Relaxed structures from a DFT study of one H atom on free-standing pristine monolayer h-BN

They can include metastable forms, forms that only their symmetry keeps from distorting, and reference structures, such as a clean host or a free molecule. Many lattices were held, and may come from another functional. Learned potentials proposed many of the starting structures, and made any amorphous part.

A sheet (36 B, 1 H and 36 N atoms, net moment 1 μB), relaxed in r2SCAN+rVV10:
73
Lattice="14.9898 0 0 -7.4949 12.9816 0 0 0 14" pbc="T T F"
N 4.995 2.885 6.149
N 7.495 2.885 6.146
B 6.245 3.606 6.141
N 6.245 5.048 6.134
N 8.744 5.048 6.143
B 4.995 5.77 6.142
B 7.494 5.77 6.138
N 4.996 7.213 6.148
N 7.494 7.213 6.143
N 3.744 0.721 6.183
N 6.245 0.721 6.16
N 8.745 0.721 6.182
B 2.496 1.442 6.202
B 4.995 1.442 6.161
B 7.494 1.442 6.16
B 9.993 1.442 6.199
N 2.495 2.884 6.179
N 9.994 2.883 6.173
B 1.247 3.606 6.204
B 3.746 3.606 6.157
B 8.744 3.606 6.151
B 11.242 3.605 6.198
N -1.25 5.049 6.229
N 1.247 5.047 6.186
N 3.746 5.048 6.152
N 11.243 5.047 6.18
B -2.499 5.77 6.196
B -0.002 5.77 6.2
B 2.497 5.769 6.165
B 9.993 5.769 6.158
N -2.5 7.212 6.18
N -0.001 7.212 6.183
N 2.497 7.212 6.165
N 9.992 7.212 6.158
B -3.749 7.933 6.171
B -1.25 7.933 6.182
B 1.248 7.933 6.176
B 3.746 7.934 6.163
B 6.245 7.934 6.151
B 8.743 7.934 6.157
N -3.749 9.376 6.178
N -1.251 9.376 6.178
N 1.248 9.376 6.183
N 3.747 9.378 6.183
N 6.244 9.378 6.171
N 8.742 9.378 6.178
B -4.997 10.097 6.194
B -2.5 10.097 6.18
B -0.001 10.097 6.182
B 2.496 10.097 6.199
B 4.995 10.098 6.198
B 7.493 10.098 6.196
N -4.997 11.539 6.225
N -2.5 11.539 6.179
N -0.001 11.539 6.181
N 2.496 11.539 6.228
B -3.749 12.26 6.196
B -1.25 12.26 6.172
B 1.248 12.26 6.197
N 1.243 0.72 6.258
N 11.246 0.72 6.256
B 0.009 1.449 6.294
B 12.48 1.448 6.292
N -0.005 2.881 6.26
N 12.494 2.881 6.256
B -1.25 3.61 6.27
N 4.997 11.545 6.256
N 7.492 11.545 6.255
B 6.244 12.248 6.292
B -6.244 12.259 6.267
B 3.743 12.259 6.268
N 13.739 0.721 6.74
H 13.74 0.72 7.866

A sheet (36 B, 1 H and 36 N atoms, net moment 1 μB), relaxed in r2SCAN+rVV10:
73
Lattice="14.9898 0 0 -7.4949 12.9816 0 0 0 14" pbc="T T F"
N 3.746 0.722 6.135
N 6.245 0.722 6.138
B 4.995 1.443 6.135
N 0 2.889 6.139
N 2.497 2.885 6.129
N 4.995 2.885 6.137
B -1.251 3.608 6.135
B 1.249 3.608 6.119
B 3.746 3.606 6.127
N -1.251 5.05 6.109
N 1.248 5.05 6.099
N 3.746 5.048 6.121
N 11.241 5.05 6.13
B -2.5 5.77 6.113
B -0.001 5.77 6.098
B 2.497 5.77 6.107
B 4.995 5.77 6.141
B 9.992 5.77 6.137
N -2.499 7.212 6.104
N -0.001 7.212 6.094
N 2.497 7.212 6.109
N 9.993 7.211 6.129
B -3.748 7.933 6.115
B -1.25 7.933 6.098
B 1.247 7.933 6.104
B 3.745 7.932 6.138
B 8.744 7.932 6.149
N -3.748 9.375 6.115
N -1.25 9.376 6.101
N 1.247 9.375 6.114
B -4.996 10.096 6.139
B -2.499 10.097 6.108
B -0.002 10.097 6.112
B 2.495 10.096 6.145
N -4.994 11.538 6.145
N -2.499 11.539 6.114
N -0.002 11.539 6.126
B -3.747 12.26 6.129
B -1.25 12.261 6.125
N 1.248 0.721 6.197
N 8.743 0.722 6.173
N 11.241 0.721 6.228
N 13.74 0.737 6.244
B 0 1.448 6.195
B 2.497 1.443 6.153
B 7.494 1.443 6.157
B 9.992 1.443 6.193
B 12.489 1.448 6.214
N 7.493 2.885 6.163
N 9.992 2.885 6.175
N 12.489 2.889 6.162
B 6.244 3.606 6.15
B 8.742 3.606 6.164
B 11.24 3.608 6.155
N 6.244 5.048 6.153
N 8.743 5.048 6.154
B 7.493 5.77 6.156
N 4.995 7.212 6.154
N 7.494 7.212 6.163
B 6.244 7.933 6.179
N 3.744 9.373 6.157
N 6.245 9.376 6.217
N 8.746 9.373 6.158
B 4.991 10.094 6.212
B 7.498 10.094 6.208
N 2.493 11.538 6.167
N 7.507 11.532 6.242
B -6.242 12.259 6.197
B 1.246 12.26 6.154
B 3.741 12.259 6.219
N 4.982 11.532 6.252
B 6.246 12.261 6.427
H 6.25 12.265 7.906

A sheet (36 B, 1 H and 36 N atoms, net moment 1 μB), relaxed in r2SCAN+rVV10:
73
Lattice="14.9898 0 0 -7.4949 12.9816 0 0 0 14" pbc="T T F"
N 1.248 0.722 5.688
N 3.746 0.722 5.692
N 6.244 0.722 5.697
N 8.743 0.722 5.7
N 11.241 0.722 5.7
N 13.739 0.722 5.692
B -0.001 1.443 5.694
B 2.497 1.443 5.692
B 4.995 1.443 5.695
B 7.494 1.443 5.699
B 9.992 1.443 5.702
B 12.49 1.443 5.699
N -0.001 2.885 5.698
N 2.497 2.885 5.694
N 4.995 2.885 5.695
N 7.494 2.885 5.7
N 9.992 2.885 5.704
N 12.49 2.885 5.702
B -1.251 3.606 5.701
B 1.248 3.606 5.697
B 3.746 3.606 5.695
B 6.245 3.606 5.698
B 8.743 3.606 5.703
B 11.241 3.606 5.705
N -1.251 5.049 5.702
N 1.248 5.049 5.698
N 3.746 5.049 5.696
N 6.244 5.049 5.698
N 8.743 5.049 5.704
N 11.241 5.049 5.705
B -2.5 5.77 5.704
B -0.001 5.77 5.7
B 2.497 5.77 5.697
B 4.995 5.77 5.697
B 7.494 5.77 5.7
B 9.992 5.77 5.704
N -2.5 7.212 5.701
N -0.001 7.212 5.699
N 2.497 7.212 5.697
N 4.995 7.212 5.695
N 7.494 7.212 5.698
N 9.992 7.212 5.702
B -3.749 7.933 5.701
B -1.251 7.933 5.699
B 1.248 7.934 5.697
B 3.746 7.933 5.696
B 6.244 7.933 5.696
B 8.743 7.933 5.699
N -3.749 9.376 5.698
N -1.251 9.376 5.698
N 1.248 9.376 5.697
N 3.746 9.376 5.697
N 6.244 9.376 5.694
N 8.743 9.376 5.695
B -4.998 10.097 5.695
B -2.5 10.097 5.698
B -0.001 10.097 5.697
B 2.497 10.097 5.698
B 4.995 10.097 5.695
B 7.494 10.097 5.692
N -4.998 11.539 5.691
N -2.5 11.539 5.697
N -0.001 11.539 5.697
N 2.497 11.539 5.699
N 4.995 11.539 5.697
N 7.494 11.54 5.688
B -6.247 12.261 5.689
B -3.749 12.261 5.693
B -1.251 12.261 5.697
B 1.248 12.261 5.699
B 3.746 12.261 5.699
B 6.244 12.261 5.693
H 7.497 12.967 8.312

A sheet (36 B, 1 H and 36 N atoms, net moment 1 μB), relaxed in r2SCAN+rVV10:
73
Lattice="14.9898 0 0 -7.4949 12.9816 0 0 0 14" pbc="T T F"
N 1.261 0.714 5.727
N 3.759 0.714 5.738
N 6.257 0.714 5.722
N 8.755 0.714 5.704
N 11.253 0.714 5.701
N 13.751 0.714 5.708
B 0.011 1.435 5.722
B 2.51 1.435 5.735
B 5.008 1.435 5.732
B 7.506 1.435 5.715
B 10.004 1.435 5.703
B 12.502 1.435 5.705
N 0.011 2.878 5.713
N 2.509 2.878 5.733
N 5.008 2.878 5.732
N 7.506 2.878 5.718
N 10.004 2.878 5.705
N 12.503 2.878 5.707
B -1.238 3.599 5.708
B 1.261 3.599 5.721
B 3.759 3.599 5.729
B 6.257 3.599 5.724
B 8.755 3.599 5.711
B 11.253 3.599 5.705
N -1.238 5.042 5.703
N 1.26 5.042 5.711
N 3.759 5.041 5.719
N 6.257 5.041 5.72
N 8.755 5.041 5.712
N 11.253 5.041 5.703
B -2.487 5.763 5.702
B 0.011 5.763 5.703
B 2.509 5.763 5.71
B 5.008 5.763 5.716
B 7.506 5.763 5.715
B 10.004 5.763 5.708
N -2.487 7.205 5.701
N 0.011 7.205 5.695
N 2.509 7.205 5.698
N 5.008 7.205 5.707
N 7.506 7.205 5.714
N 10.004 7.205 5.71
B -3.737 7.926 5.708
B -1.238 7.926 5.698
B 1.26 7.926 5.693
B 3.758 7.926 5.699
B 6.257 7.926 5.71
B 8.755 7.926 5.715
N -3.737 9.369 5.715
N -1.238 9.369 5.7
N 1.26 9.369 5.689
N 3.758 9.369 5.693
N 6.257 9.369 5.709
N 8.755 9.369 5.721
B -4.986 10.09 5.723
B -2.487 10.09 5.712
B 0.011 10.09 5.696
B 2.509 10.09 5.691
B 5.008 10.09 5.701
B 7.506 10.09 5.717
N -4.986 11.532 5.732
N -2.487 11.532 5.721
N 0.011 11.532 5.701
N 2.509 11.532 5.693
N 5.007 11.532 5.702
N 7.506 11.532 5.721
B -6.235 12.253 5.728
B -3.736 12.253 5.731
B -1.238 12.253 5.715
B 1.26 12.253 5.698
B 3.758 12.253 5.698
B 6.257 12.253 5.711
H -0.271 1.595 8.311

A sheet (36 B, 1 H and 36 N atoms, net moment 1 μB), relaxed in r2SCAN+rVV10:
73
Lattice="14.9898 0 0 -7.4949 12.9816 0 0 0 14" pbc="T T F"
N 1.25 0.725 5.681
N 3.749 0.725 5.683
N 6.247 0.725 5.681
N 8.746 0.725 5.683
N 11.244 0.726 5.682
N 13.742 0.726 5.672
B 0.002 1.447 5.677
B 2.5 1.447 5.682
B 4.998 1.447 5.682
B 7.496 1.447 5.682
B 9.995 1.447 5.683
B 12.492 1.447 5.677
N 0.001 2.889 5.679
N 2.5 2.889 5.681
N 4.998 2.889 5.681
N 7.496 2.889 5.681
N 9.995 2.889 5.681
N 12.493 2.889 5.678
B -1.248 3.61 5.677
B 1.251 3.61 5.68
B 3.749 3.61 5.681
B 6.247 3.61 5.68
B 8.745 3.61 5.68
B 11.244 3.61 5.679
N -1.248 5.053 5.675
N 1.251 5.053 5.677
N 3.749 5.053 5.679
N 6.247 5.053 5.679
N 8.745 5.053 5.678
N 11.244 5.053 5.676
B -2.497 5.774 5.675
B 0.001 5.774 5.676
B 2.5 5.774 5.678
B 4.998 5.774 5.679
B 7.496 5.774 5.678
B 9.995 5.774 5.677
N -2.497 7.216 5.674
N 0.001 7.216 5.674
N 2.5 7.216 5.678
N 4.998 7.216 5.679
N 7.496 7.216 5.678
N 9.995 7.216 5.676
B -3.746 7.937 5.676
B -1.248 7.937 5.674
B 1.251 7.937 5.677
B 3.749 7.937 5.679
B 6.247 7.937 5.679
B 8.745 7.937 5.678
N -3.746 9.38 5.677
N -1.248 9.38 5.675
N 1.251 9.38 5.679
N 3.749 9.379 5.682
N 6.247 9.379 5.681
N 8.745 9.38 5.68
B -4.995 10.101 5.68
B -2.497 10.101 5.676
B 0.001 10.101 5.678
B 2.5 10.101 5.681
B 4.998 10.1 5.682
B 7.496 10.1 5.68
N -4.995 11.543 5.682
N -2.497 11.543 5.678
N 0.001 11.543 5.68
N 2.5 11.543 5.684
N 4.998 11.543 5.682
N 7.497 11.543 5.68
B -6.244 12.265 5.681
B -3.746 12.264 5.681
B -1.248 12.264 5.679
B 1.251 12.264 5.682
B 3.749 12.265 5.683
B 6.247 12.264 5.68
H 14.02 0.14 8.328

A sheet (36 B, 1 H and 36 N atoms, net moment 1 μB), relaxed in r2SCAN+rVV10:
73
Lattice="14.9898 0 0 -7.4949 12.9816 0 0 0 14" pbc="T T F"
H 14.149 0.358 5.65
N 1.246 0.724 8.331
N 3.744 0.724 8.304
N 6.242 0.724 8.291
N 8.741 0.724 8.299
N 11.239 0.724 8.324
N 13.737 0.724 8.35
B -0.002 1.446 8.342
B 2.495 1.445 8.32
B 4.993 1.445 8.298
B 7.492 1.445 8.292
B 9.99 1.445 8.308
B 12.487 1.446 8.335
N -0.003 2.888 8.339
N 2.495 2.888 8.327
N 4.993 2.888 8.301
N 7.492 2.888 8.289
N 9.99 2.888 8.302
N 12.488 2.888 8.329
B -1.252 3.609 8.333
B 1.246 3.609 8.334
B 3.744 3.609 8.316
B 6.243 3.609 8.295
B 8.741 3.609 8.293
B 11.239 3.609 8.312
N -1.252 5.051 8.328
N 1.246 5.051 8.334
N 3.744 5.051 8.321
N 6.243 5.051 8.298
N 8.741 5.051 8.29
N 11.239 5.051 8.307
B -2.501 5.772 8.315
B -0.003 5.772 8.33
B 2.495 5.772 8.329
B 4.994 5.772 8.311
B 7.492 5.772 8.294
B 9.99 5.772 8.297
N -2.501 7.215 8.31
N -0.003 7.215 8.327
N 2.495 7.215 8.331
N 4.994 7.215 8.317
N 7.492 7.215 8.299
N 9.99 7.215 8.296
B -3.751 7.936 8.301
B -1.252 7.936 8.315
B 1.246 7.936 8.327
B 3.744 7.936 8.325
B 6.243 7.936 8.311
B 8.741 7.936 8.299
N -3.751 9.378 8.298
N -1.252 9.378 8.308
N 1.246 9.378 8.321
N 3.744 9.378 8.327
N 6.243 9.378 8.319
N 8.741 9.378 8.305
B -5 10.099 8.302
B -2.501 10.1 8.3
B -0.003 10.099 8.311
B 2.495 10.099 8.323
B 4.993 10.099 8.326
B 7.492 10.099 8.317
N -5 11.542 8.306
N -2.502 11.542 8.294
N -0.003 11.542 8.302
N 2.495 11.542 8.319
N 4.993 11.542 8.333
N 7.492 11.542 8.329
B -6.249 12.263 8.322
B -3.751 12.263 8.301
B -1.252 12.263 8.295
B 1.246 12.263 8.306
B 3.744 12.263 8.326
B 6.242 12.262 8.338
